Relaxed structures from a DFT study of MgCp2 adsorbed on Si(100)-(2×1), with one H on each dimer atom

They can include metastable forms and reference structures, such as a clean host or a free molecule. Learned potentials proposed many of the starting structures, and made any amorphous part.

A slab (C10H34MgSi56), relaxed in r2SCAN+rVV10 with the first 32 atoms held:
101
Lattice="10.8715 0 0 0 10.8715 0 0 0 31" pbc="T T F"
H 0.806 0.806 5.006
H 6.239 0.804 5
H 1.912 1.912 5.006
H 7.35 1.914 5
H 3.524 3.524 5.006
H 8.957 3.522 5
H 4.63 4.63 5.006
H 10.068 4.632 5
H 0.804 6.239 5
H 6.242 6.242 5.006
H 7.348 7.348 5.006
H 1.914 7.35 5
H 3.522 8.957 5
H 8.959 8.959 5.006
H 4.632 10.068 5
H 10.066 10.066 5.006
Si 0 0 5.928
Si 5.436 0 5.928
Si 2.718 2.718 5.928
Si 8.154 2.718 5.928
Si 0 5.436 5.928
Si 5.436 5.436 5.928
Si 2.718 8.154 5.928
Si 8.154 8.154 5.928
Si 4.077 1.359 7.287
Si 9.513 1.359 7.287
Si 1.359 4.077 7.287
Si 6.795 4.077 7.287
Si 4.077 6.795 7.287
Si 9.513 6.795 7.287
Si 1.359 9.513 7.287
Si 6.795 9.513 7.287
Si 8.132 0.023 8.644
Si 5.459 2.696 8.643
Si 10.849 2.741 8.644
Si 8.178 5.412 8.643
Si 2.694 5.46 8.643
Si 0.025 8.129 8.643
Si 5.413 8.177 8.644
Si 2.742 10.848 8.643
Si 1.36 1.359 9.917
Si 4.076 4.079 9.917
Si 6.796 6.795 9.917
Si 9.515 9.511 9.916
Si 6.795 1.359 10.082
Si 9.514 4.078 10.084
Si 1.36 6.795 10.086
Si 4.077 9.512 10.084
Si 2.718 2.719 11.232
Si 5.436 5.437 11.232
Si 8.157 8.153 11.232
Si 0.002 10.87 11.231
Si 5.437 0 11.482
Si 8.154 2.718 11.482
Si 0.001 5.436 11.487
Si 2.719 8.154 11.488
Si 9.59 1.281 12.72
Si 4.002 1.436 12.721
Si 1.435 3.998 12.727
Si 6.719 4.154 12.721
Si 4.157 6.721 12.728
Si 9.436 6.87 12.729
Si 6.874 9.437 12.719
Si 1.285 9.591 12.728
Si 2.215 0.512 13.943
Si 0.505 2.206 13.943
Si 4.933 3.222 13.941
Si 3.231 4.924 13.938
Si 7.644 5.94 13.944
Si 5.95 7.65 13.943
Si 10.362 8.666 13.94
Si 8.659 10.368 13.941
H 2.602 0.145 15.336
H 0.115 2.572 15.335
H 5.308 2.848 15.337
H 2.855 5.298 15.334
H 8.011 5.553 15.337
H 5.586 8.041 15.335
H 10.738 8.293 15.337
H 8.283 10.743 15.336
H 10.819 5.369 15.574
H 2.807 8.224 15.575
C 10.841 5.375 16.655
C 2.808 8.194 16.656
H 1.499 3.822 17.136
H 4.346 6.641 17.114
H 9.314 6.917 17.177
H 1.291 9.737 17.201
C 0.787 4.559 17.478
C 10.046 6.192 17.5
C 3.62 7.359 17.467
C 2.008 8.993 17.513
Mg 1.401 6.772 17.833
C 0.498 4.872 18.83
C 10.374 5.881 18.844
C 3.321 7.642 18.823
C 2.325 8.651 18.852
H 0.95 4.413 19.697
H 9.932 6.327 19.723
H 3.781 7.178 19.683
H 1.892 9.091 19.738

A slab (C10H34MgSi56), relaxed in r2SCAN+rVV10 with the first 32 atoms held:
101
Lattice="10.8715 0 0 0 10.8715 0 0 0 31" pbc="T T F"
H 0.806 0.806 5.006
H 6.239 0.804 5
H 1.912 1.912 5.006
H 7.35 1.914 5
H 3.524 3.524 5.006
H 8.957 3.522 5
H 4.63 4.63 5.006
H 10.068 4.632 5
H 0.804 6.239 5
H 6.242 6.242 5.006
H 7.348 7.348 5.006
H 1.914 7.35 5
H 3.522 8.957 5
H 8.959 8.959 5.006
H 4.632 10.068 5
H 10.066 10.066 5.006
Si 0 0 5.928
Si 5.436 0 5.928
Si 2.718 2.718 5.928
Si 8.154 2.718 5.928
Si 0 5.436 5.928
Si 5.436 5.436 5.928
Si 2.718 8.154 5.928
Si 8.154 8.154 5.928
Si 4.077 1.359 7.287
Si 9.513 1.359 7.287
Si 1.359 4.077 7.287
Si 6.795 4.077 7.287
Si 4.077 6.795 7.287
Si 9.513 6.795 7.287
Si 1.359 9.513 7.287
Si 6.795 9.513 7.287
Si 8.131 0.025 8.644
Si 5.46 2.696 8.644
Si 10.847 2.741 8.644
Si 8.176 5.412 8.644
Si 2.696 5.459 8.644
Si 0.025 8.131 8.643
Si 5.413 8.176 8.644
Si 2.741 10.848 8.643
Si 1.357 1.357 9.916
Si 4.08 4.079 9.919
Si 6.794 6.793 9.919
Si 9.515 9.516 9.915
Si 6.797 1.364 10.086
Si 9.51 4.076 10.086
Si 1.36 6.795 10.084
Si 4.077 9.512 10.084
Si -0.001 0.002 11.237
Si 2.718 2.716 11.226
Si 5.436 5.437 11.242
Si 8.157 8.156 11.225
Si 5.438 0.003 11.48
Si 8.154 2.719 11.496
Si -0.001 5.435 11.481
Si 2.718 8.154 11.486
Si 9.592 1.282 12.738
Si 4 1.436 12.718
Si 1.433 3.995 12.715
Si 6.717 4.156 12.741
Si 4.151 6.721 12.733
Si 9.438 6.874 12.717
Si 6.878 9.441 12.714
Si 1.284 9.589 12.726
Si 2.217 0.506 13.942
Si 0.517 2.209 13.949
Si 4.916 3.224 13.946
Si 3.211 4.928 13.942
Si 7.648 5.96 13.943
Si 5.945 7.663 13.938
Si 10.367 8.657 13.942
Si 8.664 10.357 13.948
H 2.602 0.129 15.335
H 0.158 2.589 15.345
H 5.278 2.833 15.341
H 2.814 5.297 15.333
H 8.035 5.605 15.341
H 5.578 8.059 15.33
H 10.743 8.272 15.336
H 8.284 10.718 15.344
H 8.06 2.856 15.496
H 5.205 5.687 16.197
C 8.19 2.763 16.566
H 9.749 4.295 17.016
H 6.766 1.129 17.101
C 5.348 5.518 17.254
C 7.507 1.851 17.412
C 9.081 3.522 17.367
H 3.901 3.878 17.694
H 6.9 7.028 17.79
C 4.657 4.565 18.045
Mg 6.913 4.005 18.056
C 6.241 6.228 18.095
C 7.978 2.046 18.735
C 8.95 3.078 18.707
C 5.123 4.687 19.378
C 6.101 5.713 19.41
H 7.659 1.498 19.609
H 9.502 3.454 19.555
H 4.784 4.106 20.224
H 6.638 6.052 20.284

A slab (C10H34MgSi56), relaxed in r2SCAN+rVV10 with the first 32 atoms held:
101
Lattice="10.8715 0 0 0 10.8715 0 0 0 31" pbc="T T F"
H 0.806 0.806 5.006
H 6.239 0.804 5
H 1.912 1.912 5.006
H 7.35 1.914 5
H 3.524 3.524 5.006
H 8.957 3.522 5
H 4.63 4.63 5.006
H 10.068 4.632 5
H 0.804 6.239 5
H 6.242 6.242 5.006
H 7.348 7.348 5.006
H 1.914 7.35 5
H 3.522 8.957 5
H 8.959 8.959 5.006
H 4.632 10.068 5
H 10.066 10.066 5.006
Si 0 0 5.928
Si 5.436 0 5.928
Si 2.718 2.718 5.928
Si 8.154 2.718 5.928
Si 0 5.436 5.928
Si 5.436 5.436 5.928
Si 2.718 8.154 5.928
Si 8.154 8.154 5.928
Si 4.077 1.359 7.287
Si 9.513 1.359 7.287
Si 1.359 4.077 7.287
Si 6.795 4.077 7.287
Si 4.077 6.795 7.287
Si 9.513 6.795 7.287
Si 1.359 9.513 7.287
Si 6.795 9.513 7.287
Si 8.132 0.023 8.644
Si 5.46 2.695 8.643
Si 10.849 2.74 8.644
Si 8.177 5.412 8.643
Si 2.695 5.461 8.643
Si 0.025 8.132 8.644
Si 5.411 8.177 8.644
Si 2.74 10.847 8.644
Si 1.358 1.357 9.919
Si 4.08 4.08 9.915
Si 6.793 6.793 9.916
Si 9.515 9.514 9.918
Si 6.796 1.358 10.083
Si 9.514 4.077 10.084
Si 1.362 6.798 10.086
Si 4.074 9.51 10.086
Si 0 0.001 11.241
Si 2.72 2.72 11.225
Si 5.434 5.437 11.236
Si 8.154 8.152 11.226
Si 8.155 2.718 11.485
Si 0.003 5.438 11.481
Si 2.719 8.154 11.496
Si 5.435 10.869 11.48
Si 9.588 1.285 12.732
Si 4.002 1.438 12.716
Si 1.443 4.005 12.716
Si 6.72 4.152 12.724
Si 4.156 6.716 12.738
Si 9.436 6.871 12.718
Si 6.868 9.43 12.716
Si 1.281 9.592 12.74
Si 2.212 0.523 13.942
Si 0.508 2.227 13.94
Si 4.932 3.22 13.941
Si 3.229 4.92 13.949
Si 7.653 5.939 13.94
Si 5.954 7.642 13.947
Si 10.35 8.662 13.945
Si 8.646 10.365 13.94
H 2.604 0.166 15.337
H 0.139 2.62 15.332
H 5.308 2.834 15.334
H 2.851 5.279 15.346
H 8.037 5.563 15.333
H 5.598 8.017 15.345
H 10.706 8.276 15.343
H 8.254 10.733 15.333
H 2.584 8.308 15.427
H 10.609 0.237 16.257
C 2.725 8.175 16.491
H 1.224 6.604 17.001
H 4.37 9.61 16.959
C 10.842 0.11 17.304
C 2.008 7.276 17.32
C 3.668 8.861 17.298
H 1.617 1.579 17.63
H 9.384 9.42 17.947
C 0.96 0.82 18.029
Mg 1.544 9.441 18.036
C 10.193 10.091 18.197
C 2.51 7.405 18.64
C 3.535 8.384 18.626
C 0.922 0.369 19.373
H 2.175 6.847 19.502
H 4.119 8.704 19.476
C 10.782 10.252 19.477
H 1.548 0.724 20.178
H 10.501 9.723 20.375
